Relaxed structures from a DFT study of O on C's site at the Si core of the basal 90° Shockley partial in SiC (P63mc)

They can include metastable forms and reference structures, such as a clean host or a free molecule. Learned potentials proposed many of the starting structures, and made any amorphous part.

The defect in the dipole's cell (C447OSi448, charge -1, net moment 0.9 μB), relaxed in r2SCAN:
896
Lattice="19.5527 -20.1928 -1.5565 17.7566 20.1928 1.5522 0 0 12.3107" pbc="T T T"
Si 8.97 -2.385 -0.185
C 8.886 -5.506 -0.062
C 26.459 -2.83 -0.054
C 17.589 -17.958 -0.005
Si 19.38 -17.337 -0.002
C 19.465 -15.445 -0.007
Si 15.964 -14.775 -0.003
Si 21.252 -14.825 -0.011
C 15.985 -12.89 -0.007
C 21.292 -12.921 -0.014
Si 14.216 -12.268 -0.007
Si 19.521 -12.287 -0.011
Si 24.857 -12.313 -0.024
C 14.207 -10.395 -0.01
C 19.521 -10.394 -0.013
C 24.863 -10.402 -0.022
Si 12.431 -9.789 -0.01
Si 17.744 -9.763 -0.011
Si 23.078 -9.765 -0.018
Si 28.43 -9.761 -0.025
C 12.409 -7.915 -0.017
C 17.715 -7.871 -0.012
C 23.059 -7.862 -0.019
C 28.435 -7.832 -0.024
Si 8.88 -7.355 -0.033
Si 14.168 -7.281 -0.012
Si 19.484 -7.243 -0.014
Si 24.837 -7.224 -0.023
Si 30.222 -7.192 -0.024
C 14.125 -5.404 -0.01
C 19.427 -5.353 -0.014
C 24.792 -5.331 -0.026
C 30.24 -5.266 -0.026
Si 10.64 -4.887 -0.019
Si 5.404 -4.814 -0.02
Si 15.869 -4.747 -0.009
Si 21.191 -4.712 -0.02
Si 26.575 -4.689 -0.033
Si 32.061 -4.671 -0.016
C 10.649 -3.056 -0.01
C 5.486 -2.928 -0.018
C 15.769 -2.856 -0.003
C 21.075 -2.817 -0.024
C 32.132 -2.76 -0.014
Si 13.984 -2.252 0.001
Si 3.785 -2.237 0.012
Si 19.259 -2.2 -0.013
Si 24.614 -2.158 -0.032
Si 30.328 -2.077 -0.021
C 13.782 -0.365 0.025
C 19.054 -0.315 -0.007
C 36.008 -0.301 0.004
C 30.585 -0.177 -0.011
C 4.052 -0.347 0.074
Si 5.929 0.245 0.124
Si 11.987 0.231 0.069
Si 27.258 0.197 0.465
Si 9.401 0.206 1.201
C 8.068 -3.029 1.363
Si 27.483 -2.092 1.356
Si 25.131 0.484 1.436
C 8.967 2.096 1.412
C 20.238 -17.978 1.538
C 22.127 -15.465 1.531
C 16.823 -15.42 1.536
Si 23.925 -14.851 1.521
Si 18.6 -14.804 1.532
C 13.337 -12.866 1.537
C 18.634 -12.907 1.529
C 23.96 -12.939 1.518
Si 16.869 -12.273 1.531
Si 22.184 -12.298 1.524
C 11.55 -10.408 1.531
C 16.863 -10.391 1.529
C 22.19 -10.397 1.524
C 27.539 -10.408 1.514
Si 9.773 -9.809 1.528
Si 15.087 -9.772 1.53
Si 20.408 -9.763 1.526
Si 25.758 -9.758 1.517
C 9.762 -7.944 1.514
C 15.06 -7.89 1.527
C 20.383 -7.864 1.526
C 25.753 -7.838 1.516
Si 11.527 -7.325 1.528
Si 16.821 -7.255 1.528
Si 22.158 -7.233 1.521
Si 27.539 -7.188 1.517
C 6.253 -5.459 1.516
C 11.504 -5.464 1.529
C 16.766 -5.37 1.529
C 22.105 -5.339 1.52
C 27.532 -5.27 1.51
Si 8.025 -4.878 1.458
Si 13.237 -4.785 1.528
Si 18.52 -4.727 1.526
Si 23.878 -4.691 1.514
Si 29.342 -4.612 1.516
C 2.883 -2.872 1.542
C 13.163 -2.895 1.54
C 18.406 -2.834 1.528
C 23.759 -2.796 1.512
C 29.371 -2.679 1.514
Si 6.368 -2.358 1.527
Si 11.392 -2.309 1.525
Si 16.606 -2.216 1.537
Si 21.929 -2.183 1.519
Si 33.102 -2.161 1.528
C 21.692 -0.3 1.524
C 33.359 -0.269 1.519
Si 19.895 0.324 1.534
Si 35.165 0.346 1.533
C 14.382 2.179 1.548
C 19.73 2.218 1.54
Si 5.182 2.797 1.543
Si 10.751 2.759 1.514
Si 16.154 2.822 1.543
Si 21.477 2.858 1.54
C 5.253 4.698 1.535
C 10.69 4.662 1.528
C 16.07 4.713 1.541
C 21.402 4.743 1.547
Si 7.059 5.308 1.506
Si 12.47 5.318 1.536
Si 17.84 5.354 1.542
C 7.083 7.23 1.521
C 12.446 7.229 1.537
C 17.799 7.25 1.543
Si 10.656 7.857 1.533
Si 16.014 7.872 1.541
Si 21.346 7.881 1.547
C 10.657 9.776 1.535
C 16.005 9.767 1.541
C 21.33 9.76 1.544
C 26.645 9.771 1.543
Si 14.226 10.407 1.539
Si 19.558 10.394 1.543
Si 24.868 10.377 1.543
C 24.864 12.246 1.537
C 14.246 12.315 1.541
C 19.57 12.285 1.544
Si 16.035 12.934 1.544
Si 21.345 12.896 1.542
C 16.088 14.828 1.547
C 21.385 14.778 1.544
Si 17.885 15.451 1.549
C 11.152 -0.42 1.591
C 1.342 -0.316 1.555
C 16.39 -0.33 1.555
Si 3.15 0.305 1.571
Si 14.568 0.286 1.58
Si 30.047 0.549 1.61
C 3.356 2.194 1.553
C 24.95 2.342 1.557
C 30.15 2.381 1.592
Si 26.711 2.925 1.608
Si 31.91 2.946 1.563
C 26.687 4.805 1.581
C 31.95 4.815 1.557
Si 23.156 5.392 1.555
Si 28.436 5.453 1.559
C 23.123 7.273 1.552
C 28.431 7.319 1.551
Si 26.657 7.909 1.554
C 17.996 17.347 1.557
Si 16.248 18 1.556
C 6.742 -0.524 1.76
O 28.431 0.234 2.053
C 8.274 -0.527 2.471
Si 8.804 -2.357 2.905
Si 8.88 -7.342 3.048
C 8.874 -5.481 3.021
C 24.822 -5.289 3.05
Si 10.613 -4.831 3.05
Si 26.607 -4.605 3.032
C 26.547 -2.654 2.999
Si 24.66 -2.126 3.023
C 24.387 -0.248 3.008
Si 22.549 0.352 3.045
Si 7.941 2.721 2.971
C 7.958 4.643 3.024
C 17.59 -17.959 3.078
Si 19.378 -17.338 3.076
C 19.464 -15.444 3.072
Si 15.97 -14.77 3.076
Si 21.251 -14.822 3.069
C 15.989 -12.886 3.072
C 21.291 -12.919 3.064
Si 14.219 -12.268 3.077
Si 19.52 -12.286 3.068
Si 24.859 -12.313 3.054
C 14.209 -10.397 3.072
C 19.521 -10.394 3.067
C 24.866 -10.4 3.057
Si 12.433 -9.793 3.069
Si 17.743 -9.763 3.069
Si 23.084 -9.758 3.06
Si 28.43 -9.756 3.054
C 12.415 -7.925 3.062
C 17.715 -7.871 3.067
C 23.071 -7.847 3.059
C 28.435 -7.826 3.057
Si 14.17 -7.282 3.064
Si 19.484 -7.242 3.065
Si 24.853 -7.2 3.054
Si 30.223 -7.19 3.059
C 14.128 -5.405 3.063
C 19.427 -5.353 3.065
C 30.241 -5.264 3.062
Si 5.405 -4.82 3.066
Si 15.869 -4.745 3.068
Si 21.191 -4.712 3.06
Si 32.069 -4.68 3.064
C 5.491 -2.943 3.074
C 10.571 -2.937 3.055
C 15.765 -2.852 3.074
C 21.072 -2.82 3.06
C 32.153 -2.782 3.07
Si 3.78 -2.247 3.082
Si 13.975 -2.246 3.083
Si 19.258 -2.2 3.067
Si 30.374 -2.077 3.057
C 3.97 -0.351 3.113
C 13.697 -0.364 3.138
C 19.044 -0.316 3.067
C 36.001 -0.298 3.083
C 30.837 -0.209 3.067
Si 5.761 0.242 3.146
Si 0.505 0.326 3.099
Si 17.245 0.311 3.082
Si 32.591 0.383 3.081
C 6.069 2.132 3.068
C 11.662 2.121 3.084
C 17.072 2.205 3.079
C 22.365 2.241 3.08
C 32.738 2.277 3.096
Si 2.491 2.83 3.095
Si 13.452 2.784 3.087
Si 18.828 2.841 3.077
Si 24.09 2.913 3.096
Si 34.511 2.884 3.091
Si 29.318 3.051 3.13
C 13.378 4.683 3.078
C 18.745 4.729 3.08
C 24.042 4.787 3.102
C 29.32 4.885 3.105
Si 9.76 5.28 3.062
Si 15.158 5.337 3.08
Si 20.506 5.369 3.084
Si 25.796 5.428 3.109
Si 31.094 5.46 3.096
C 9.762 7.21 3.07
C 15.123 7.241 3.08
C 20.466 7.258 3.085
C 25.777 7.299 3.095
Si 7.98 7.863 3.064
Si 13.333 7.864 3.078
Si 18.685 7.877 3.082
Si 24 7.895 3.089
Si 29.317 7.922 3.09
C 13.33 9.772 3.078
C 18.672 9.764 3.081
C 23.985 9.763 3.083
Si 11.549 10.426 3.074
Si 16.897 10.401 3.08
Si 22.212 10.385 3.083
C 16.915 12.299 3.081
C 22.215 12.266 3.081
C 11.561 12.353 3.075
Si 18.696 12.918 3.083
Si 23.988 12.865 3.075
Si 13.358 12.962 3.077
C 18.748 14.807 3.086
C 13.398 14.864 3.078
Si 20.534 15.427 3.085
Si 15.211 15.474 3.085
C 15.314 17.372 3.09
Si 18.906 17.982 3.096
Si 11.818 0.221 3.185
C 27.56 2.431 3.21
Si 27.977 0.704 3.643
Si 8.335 0.215 4.294
C 8.053 -3.008 4.496
C 8.796 2.082 4.502
C 20.237 -17.977 4.614
C 22.127 -15.463 4.605
C 16.818 -15.428 4.615
Si 23.924 -14.851 4.596
Si 18.597 -14.806 4.613
C 13.33 -12.881 4.615
C 18.632 -12.909 4.608
C 23.96 -12.938 4.594
Si 16.867 -12.276 4.612
Si 22.185 -12.296 4.601
C 11.551 -10.407 4.61
C 16.862 -10.392 4.609
C 22.191 -10.394 4.6
C 27.538 -10.407 4.59
Si 9.773 -9.811 4.604
Si 15.086 -9.77 4.609
Si 20.41 -9.761 4.604
Si 25.759 -9.753 4.594
C 9.762 -7.947 4.587
C 15.059 -7.887 4.606
C 20.388 -7.86 4.603
C 25.756 -7.828 4.594
Si 11.525 -7.323 4.592
Si 16.82 -7.254 4.606
Si 22.165 -7.225 4.599
Si 27.537 -7.171 4.592
C 6.253 -5.465 4.598
C 11.503 -5.458 4.583
C 16.766 -5.369 4.606
C 22.117 -5.328 4.597
C 27.525 -5.23 4.591
Si 8.016 -4.869 4.557
Si 13.243 -4.797 4.603
Si 18.52 -4.726 4.604
Si 23.894 -4.672 4.59
Si 29.329 -4.59 4.593
C 2.886 -2.867 4.622
C 13.177 -2.917 4.611
C 18.405 -2.833 4.606
C 23.796 -2.773 4.582
C 29.328 -2.608 4.593
Si 11.411 -2.363 4.625
Si 6.371 -2.298 4.609
Si 16.606 -2.216 4.613
Si 21.941 -2.177 4.592
Si 33.117 -2.165 4.607
Si 27.377 -2.056 4.608
C 1.358 -0.317 4.646
C 16.402 -0.33 4.62
C 21.687 -0.296 4.576
C 33.374 -0.274 4.628
Si 14.593 0.288 4.638
Si 19.889 0.325 4.598
Si 35.171 0.345 4.63
Si 25.115 0.388 4.59
Si 30.042 0.578 4.565
C 3.37 2.189 4.637
C 14.398 2.182 4.621
C 19.724 2.219 4.614
C 24.969 2.287 4.637
Si 10.681 2.686 4.596
Si 5.202 2.783 4.63
Si 16.162 2.825 4.619
Si 21.469 2.861 4.615
Si 31.93 2.963 4.641
C 10.657 4.622 4.607
C 5.261 4.688 4.614
C 16.074 4.715 4.618
C 21.4 4.747 4.622
C 31.961 4.83 4.633
Si 7.066 5.294 4.585
Si 12.453 5.298 4.614
Si 17.843 5.356 4.62
Si 23.15 5.407 4.63
C 7.085 7.223 4.599
C 12.438 7.219 4.614
C 17.801 7.251 4.621
C 23.12 7.283 4.628
C 28.432 7.326 4.635
Si 10.654 7.858 4.609
Si 16.015 7.872 4.618
Si 21.344 7.885 4.624
Si 26.654 7.911 4.634
C 10.656 9.778 4.611
C 16.006 9.768 4.618
C 21.328 9.763 4.622
C 26.643 9.772 4.62
Si 14.227 10.41 4.615
Si 19.557 10.395 4.621
Si 24.868 10.381 4.621
C 14.246 12.318 4.615
C 19.568 12.285 4.621
C 24.864 12.251 4.614
Si 16.035 12.935 4.619
Si 21.344 12.896 4.621
C 16.088 14.828 4.622
C 21.384 14.776 4.622
Si 17.885 15.453 4.625
C 17.997 17.35 4.633
Si 16.246 18.001 4.631
C 6.59 -0.403 4.689
Si 3.177 0.3 4.669
C 30.184 2.43 4.655
Si 26.669 3.007 4.709
C 26.667 4.855 4.671
Si 28.435 5.463 4.651
C 11.022 -0.534 4.835
C 26.895 -0.223 4.775
C 9.479 -0.554 5.512
Si 8.969 -2.385 5.97
C 19.465 -15.446 6.15
Si 21.251 -14.825 6.145
C 15.978 -12.9 6.149
C 21.292 -12.92 6.141
Si 19.52 -12.287 6.145
Si 24.857 -12.311 6.131
C 14.206 -10.398 6.147
C 19.522 -10.394 6.143
C 24.866 -10.398 6.133
Si 12.43 -9.789 6.148
Si 17.744 -9.763 6.146
Si 23.084 -9.756 6.137
Si 28.43 -9.758 6.128
C 12.409 -7.915 6.14
C 17.717 -7.87 6.144
C 23.072 -7.845 6.137
C 28.437 -7.828 6.127
Si 8.88 -7.355 6.123
Si 14.168 -7.281 6.145
Si 19.486 -7.241 6.142
Si 24.853 -7.199 6.134
Si 30.228 -7.199 6.125
C 8.886 -5.506 6.094
C 14.125 -5.404 6.146
C 19.429 -5.351 6.141
C 24.823 -5.287 6.133
C 30.252 -5.281 6.118
Si 10.64 -4.887 6.137
Si 5.404 -4.814 6.135
Si 15.869 -4.746 6.146
Si 21.194 -4.708 6.136
Si 32.074 -4.683 6.136
C 10.648 -3.056 6.146
C 5.485 -2.928 6.137
C 21.076 -2.814 6.133
C 32.159 -2.779 6.137
Si 19.259 -2.198 6.143
Si 24.636 -2.121 6.144
Si 30.374 -2.1 6.126
C 19.051 -0.313 6.148
C 24.235 -0.264 6.094
C 30.682 -0.212 6.129
Si 22.489 0.346 6.123
C 11.688 2.123 6.14
Si 7.951 2.723 6.09
C 7.961 4.646 6.123
Si 9.76 5.285 6.141
C 9.763 7.214 6.147
Si 7.98 7.864 6.141
Si 11.552 10.422 6.149
C 11.567 12.343 6.148
C 17.59 -17.962 6.154
Si 19.38 -17.339 6.155
Si 15.951 -14.791 6.153
Si 14.213 -12.271 6.151
Si 26.611 -4.615 6.154
C 15.768 -2.855 6.152
C 26.56 -2.679 6.191
Si 13.984 -2.252 6.156
Si 3.784 -2.237 6.167
C 13.782 -0.364 6.18
C 4.051 -0.347 6.229
C 36.014 -0.302 6.162
Si 11.987 0.231 6.225
Si 0.5 0.327 6.174
Si 17.239 0.311 6.163
Si 32.525 0.38 6.155
C 6.1 2.14 6.184
C 17.07 2.204 6.16
C 22.351 2.242 6.152
C 32.719 2.265 6.175
C 27.527 2.356 6.242
Si 2.49 2.836 6.171
Si 13.464 2.796 6.151
Si 18.829 2.839 6.157
Si 24.071 2.929 6.16
Si 34.499 2.874 6.171
Si 29.285 2.964 6.201
C 13.384 4.69 6.153
C 18.745 4.728 6.159
C 24.034 4.798 6.167
C 29.302 4.832 6.185
Si 15.161 5.34 6.155
Si 20.507 5.368 6.163
Si 25.786 5.448 6.2
Si 31.076 5.434 6.173
C 15.125 7.242 6.156
C 20.467 7.258 6.163
C 25.772 7.312 6.18
Si 13.335 7.863 6.152
Si 18.686 7.877 6.161
Si 23.996 7.899 6.17
Si 29.317 7.924 6.171
C 13.332 9.77 6.152
C 18.672 9.764 6.16
C 23.983 9.766 6.161
Si 16.897 10.401 6.158
Si 22.211 10.387 6.161
C 16.914 12.299 6.159
C 22.214 12.267 6.159
Si 18.696 12.919 6.16
Si 23.988 12.863 6.155
Si 13.362 12.957 6.154
C 18.748 14.808 6.163
C 13.406 14.857 6.156
Si 20.534 15.429 6.164
Si 15.216 15.471 6.161
C 15.324 17.368 6.168
Si 18.908 17.982 6.177
Si 5.929 0.245 6.28
Si 27.172 0.536 6.533
Si 9.401 0.206 7.356
C 8.067 -3.029 7.518
Si 8.025 -4.878 7.614
Si 25.075 0.524 7.557
C 8.967 2.096 7.567
C 20.238 -17.979 7.695
C 22.127 -15.466 7.686
C 16.815 -15.428 7.69
Si 23.925 -14.851 7.676
Si 18.594 -14.808 7.686
C 13.332 -12.88 7.691
C 18.631 -12.91 7.684
C 23.96 -12.939 7.672
Si 16.865 -12.279 7.686
Si 22.185 -12.296 7.678
C 11.55 -10.411 7.688
C 16.862 -10.395 7.683
C 22.191 -10.395 7.677
C 27.539 -10.409 7.667
Si 9.773 -9.811 7.685
Si 15.086 -9.774 7.686
Si 20.409 -9.762 7.68
Si 25.759 -9.757 7.671
C 9.762 -7.945 7.67
C 15.06 -7.891 7.682
C 20.386 -7.862 7.68
C 25.757 -7.835 7.671
Si 11.527 -7.325 7.684
Si 16.82 -7.255 7.683
Si 22.162 -7.228 7.676
Si 27.544 -7.19 7.67
C 6.253 -5.459 7.672
C 11.504 -5.464 7.685
C 16.766 -5.37 7.683
C 22.11 -5.333 7.675
C 27.55 -5.272 7.67
Si 13.237 -4.785 7.684
Si 18.52 -4.726 7.68
Si 23.884 -4.681 7.67
Si 29.376 -4.654 7.673
C 2.883 -2.873 7.698
C 13.163 -2.895 7.695
C 18.404 -2.833 7.682
C 23.765 -2.787 7.666
C 29.449 -2.757 7.677
Si 6.367 -2.358 7.682
Si 11.391 -2.309 7.68
Si 16.605 -2.216 7.692
Si 21.93 -2.179 7.674
Si 33.112 -2.169 7.687
Si 27.653 -2.097 7.723
C 11.152 -0.42 7.746
C 1.342 -0.317 7.713
C 16.39 -0.33 7.711
C 21.688 -0.296 7.678
C 33.37 -0.279 7.682
Si 3.15 0.305 7.728
Si 14.568 0.286 7.736
Si 19.892 0.326 7.69
Si 35.168 0.341 7.694
Si 29.935 0.402 7.709
C 3.357 2.193 7.709
C 14.382 2.18 7.703
C 19.728 2.219 7.696
C 30.095 2.294 7.732
C 24.92 2.377 7.711
Si 5.182 2.796 7.699
Si 10.751 2.759 7.669
Si 16.155 2.822 7.699
Si 21.475 2.86 7.698
Si 31.871 2.9 7.714
C 5.254 4.698 7.69
C 10.69 4.662 7.683
C 16.07 4.713 7.696
C 21.402 4.745 7.704
C 26.674 4.84 7.744
C 31.931 4.786 7.71
Si 7.059 5.308 7.662
Si 12.47 5.318 7.691
Si 17.841 5.354 7.698
Si 23.154 5.396 7.716
Si 28.433 5.459 7.72
C 7.083 7.231 7.676
C 12.446 7.23 7.692
C 17.8 7.25 7.699
C 23.123 7.276 7.71
C 28.431 7.323 7.708
Si 10.656 7.858 7.687
Si 16.014 7.871 7.696
Si 21.345 7.882 7.703
Si 26.655 7.911 7.717
C 10.657 9.777 7.688
C 16.006 9.767 7.696
C 21.329 9.761 7.7
C 26.644 9.772 7.701
Si 14.227 10.407 7.694
Si 19.558 10.394 7.699
Si 24.867 10.378 7.7
C 24.863 12.246 7.693
C 14.246 12.314 7.694
C 19.569 12.285 7.699
Si 16.035 12.933 7.698
Si 21.344 12.897 7.698
C 16.088 14.826 7.701
C 21.385 14.778 7.699
Si 17.885 15.451 7.704
C 17.998 17.346 7.712
Si 16.25 17.998 7.71
Si 26.672 2.984 7.779
C 6.741 -0.524 7.915
C 28.164 -0.244 7.887
C 8.274 -0.527 8.627
Si 8.804 -2.357 9.061
C 24.395 -0.247 9.148
Si 7.941 2.721 9.126
C 17.582 -17.96 9.23
Si 19.373 -17.34 9.229
C 19.461 -15.446 9.226
Si 15.961 -14.779 9.229
Si 21.249 -14.823 9.223
C 15.985 -12.893 9.227
C 21.29 -12.92 9.217
Si 14.215 -12.275 9.23
Si 19.519 -12.287 9.221
Si 24.859 -12.314 9.208
C 14.209 -10.402 9.226
C 19.521 -10.395 9.219
C 24.866 -10.402 9.21
Si 12.433 -9.795 9.225
Si 17.743 -9.764 9.222
Si 23.083 -9.761 9.215
Si 28.432 -9.763 9.207
C 12.415 -7.926 9.217
C 17.715 -7.872 9.221
C 23.069 -7.851 9.214
C 28.439 -7.839 9.208
Si 8.88 -7.342 9.203
Si 14.17 -7.282 9.219
Si 19.483 -7.243 9.219
Si 24.851 -7.208 9.21
Si 30.227 -7.203 9.219
C 8.874 -5.482 9.176
C 14.128 -5.405 9.218
C 19.425 -5.353 9.218
C 24.819 -5.3 9.204
C 30.253 -5.287 9.227
Si 5.405 -4.82 9.221
Si 10.613 -4.831 9.205
Si 15.868 -4.745 9.223
Si 21.189 -4.712 9.213
Si 32.077 -4.692 9.224
Si 26.609 -4.637 9.195
C 5.491 -2.943 9.229
C 10.571 -2.937 9.211
C 15.765 -2.852 9.229
C 21.067 -2.819 9.21
C 32.17 -2.797 9.234
C 26.554 -2.713 9.168
Si 3.78 -2.248 9.238
Si 13.975 -2.246 9.238
Si 19.256 -2.201 9.221
Si 24.668 -2.13 9.174
Si 30.397 -2.108 9.227
C 19.047 -0.315 9.226
C 35.998 -0.3 9.245
C 30.814 -0.244 9.206
Si 17.247 0.311 9.239
Si 22.553 0.351 9.199
Si 32.56 0.369 9.226
C 6.069 2.131 9.223
C 11.662 2.121 9.239
C 17.073 2.205 9.236
C 22.362 2.24 9.238
C 32.719 2.261 9.246
Si 13.452 2.784 9.243
Si 18.83 2.841 9.234
Si 34.496 2.876 9.242
C 7.958 4.644 9.179
C 13.379 4.683 9.233
C 18.745 4.729 9.237
Si 9.76 5.28 9.217
Si 15.159 5.337 9.236
Si 20.506 5.368 9.242
Si 31.079 5.438 9.248
C 9.762 7.21 9.225
C 15.124 7.241 9.235
C 20.466 7.258 9.241
Si 7.981 7.863 9.218
Si 13.334 7.864 9.233
Si 18.685 7.876 9.238
Si 24 7.892 9.25
Si 29.315 7.917 9.248
C 13.331 9.771 9.233
C 18.672 9.764 9.237
C 23.985 9.761 9.24
Si 11.551 10.423 9.228
Si 16.897 10.401 9.236
Si 22.212 10.385 9.239
C 11.563 12.348 9.228
C 16.914 12.299 9.237
C 22.215 12.266 9.236
Si 18.696 12.918 9.239
Si 23.988 12.865 9.231
Si 13.36 12.956 9.232
C 18.747 14.807 9.242
C 13.404 14.856 9.235
Si 20.533 15.427 9.241
Si 15.215 15.47 9.24
C 15.322 17.367 9.246
C 3.97 -0.352 9.269
C 13.697 -0.364 9.293
Si 5.761 0.242 9.302
Si 11.818 0.221 9.341
Si 0.504 0.325 9.258
C 27.538 2.359 9.318
Si 2.49 2.83 9.251
Si 24.085 2.916 9.267
Si 29.284 2.995 9.266
C 24.04 4.788 9.266
C 29.308 4.849 9.252
Si 25.797 5.42 9.287
C 25.777 7.294 9.261
Si 18.905 17.981 9.253
Si 27.864 0.54 9.608
Si 8.335 0.215 10.449
C 23.96 -12.94 10.748
C 27.539 -10.411 10.745
Si 25.758 -9.76 10.748
C 9.763 -7.948 10.742
C 25.753 -7.841 10.749
Si 11.525 -7.323 10.747
Si 27.54 -7.195 10.743
C 11.503 -5.458 10.738
C 22.109 -5.335 10.75
C 27.527 -5.277 10.739
Si 8.016 -4.869 10.712
Si 23.884 -4.687 10.741
Si 29.323 -4.604 10.75
C 8.053 -3.008 10.651
C 23.776 -2.783 10.72
C 29.311 -2.627 10.75
Si 21.936 -2.181 10.741
C 21.701 -0.299 10.736
Si 29.949 0.552 10.657
C 8.796 2.082 10.657
Si 7.066 5.294 10.74
C 20.235 -17.976 10.767
Si 22.042 -17.357 10.769
C 22.126 -15.463 10.759
C 16.817 -15.426 10.769
Si 23.924 -14.852 10.75
Si 18.597 -14.806 10.766
C 13.329 -12.886 10.77
C 18.633 -12.909 10.762
Si 16.868 -12.275 10.764
Si 22.184 -12.299 10.754
C 11.551 -10.412 10.764
C 16.862 -10.392 10.762
C 22.189 -10.399 10.753
Si 9.774 -9.812 10.759
Si 15.087 -9.771 10.762
Si 20.408 -9.763 10.758
C 15.059 -7.888 10.76
C 20.384 -7.863 10.757
Si 16.82 -7.255 10.76
Si 22.16 -7.231 10.754
C 6.254 -5.466 10.753
C 16.765 -5.37 10.761
Si 13.243 -4.797 10.758
Si 18.519 -4.727 10.759
C 2.886 -2.868 10.778
C 13.177 -2.917 10.766
C 18.405 -2.834 10.761
Si 11.411 -2.363 10.78
Si 6.372 -2.298 10.765
Si 16.606 -2.216 10.768
Si 33.11 -2.166 10.77
Si 27.334 -2.104 10.766
C 6.59 -0.403 10.844
C 1.358 -0.318 10.803
C 16.403 -0.33 10.776
C 33.346 -0.274 10.785
Si 3.177 0.3 10.825
Si 14.593 0.288 10.793
Si 19.897 0.324 10.757
Si 35.156 0.345 10.787
Si 25.128 0.367 10.751
C 3.37 2.188 10.792
C 14.398 2.182 10.776
C 19.727 2.217 10.772
C 24.973 2.263 10.795
C 30.154 2.394 10.792
Si 10.681 2.686 10.751
Si 5.202 2.783 10.785
Si 16.162 2.825 10.774
Si 21.473 2.856 10.776
Si 31.903 2.944 10.785
C 10.657 4.622 10.763
C 5.261 4.688 10.769
C 16.074 4.715 10.773
C 21.4 4.743 10.781
C 26.683 4.789 10.832
C 31.95 4.814 10.785
Si 12.453 5.298 10.769
Si 17.843 5.355 10.775
Si 23.151 5.402 10.793
Si 28.435 5.436 10.803
C 7.086 7.222 10.754
C 12.439 7.218 10.769
C 17.801 7.251 10.776
C 23.119 7.279 10.787
C 28.431 7.308 10.788
Si 10.655 7.856 10.765
Si 16.015 7.872 10.774
Si 21.344 7.884 10.781
Si 26.657 7.904 10.793
C 10.658 9.775 10.767
C 16.006 9.767 10.774
C 21.328 9.761 10.777
C 26.645 9.767 10.778
Si 14.227 10.409 10.772
Si 19.557 10.394 10.777
Si 24.87 10.378 10.777
C 24.865 12.25 10.769
C 14.245 12.317 10.774
C 19.568 12.284 10.777
Si 16.035 12.934 10.776
Si 21.344 12.895 10.776
C 16.087 14.828 10.78
C 21.384 14.776 10.777
Si 17.885 15.453 10.782
C 17.996 17.35 10.791
Si 16.245 17.999 10.79
C 26.854 -0.287 10.908
Si 26.705 2.903 10.878
C 11.022 -0.534 10.99
C 9.479 -0.554 11.667
Si 7.951 2.723 12.245
C 24.268 -0.281 12.268
Si 0.498 0.327 12.327
Si 17.241 0.31 12.318
Si 22.511 0.339 12.287
Si 32.496 0.394 12.306
C 6.101 2.14 12.339
C 11.688 2.123 12.295
C 17.07 2.204 12.316
C 22.361 2.235 12.312
C 32.712 2.274 12.326
Si 13.464 2.796 12.306
Si 18.829 2.838 12.313
Si 24.091 2.907 12.32
Si 34.496 2.876 12.321
C 7.961 4.646 12.278
C 13.384 4.69 12.308
C 18.744 4.727 12.315
C 24.041 4.782 12.325
C 29.304 4.814 12.339
Si 9.761 5.284 12.297
Si 15.161 5.34 12.31
Si 20.506 5.367 12.318
Si 31.075 5.428 12.326
C 9.763 7.212 12.303
C 15.125 7.242 12.312
C 20.465 7.257 12.319
C 25.777 7.291 12.332
Si 7.981 7.862 12.296
Si 13.335 7.863 12.308
Si 18.685 7.876 12.316
Si 24.001 7.891 12.324
Si 29.316 7.917 12.323
C 13.332 9.77 12.309
C 18.672 9.764 12.315
C 23.986 9.761 12.316
Si 11.551 10.42 12.308
Si 16.897 10.401 12.314
Si 22.213 10.384 12.316
C 11.566 12.341 12.311
C 16.914 12.299 12.315
C 22.216 12.265 12.314
Si 18.696 12.919 12.316
Si 23.989 12.862 12.31
Si 13.361 12.957 12.315
C 18.748 14.808 12.319
C 13.405 14.857 12.321
Si 20.534 15.429 12.319
Si 15.214 15.472 12.321
C 15.32 17.37 12.328
Si 18.908 17.982 12.333
C 27.574 2.201 12.428
Si 29.283 2.935 12.351
Si 25.799 5.416 12.351
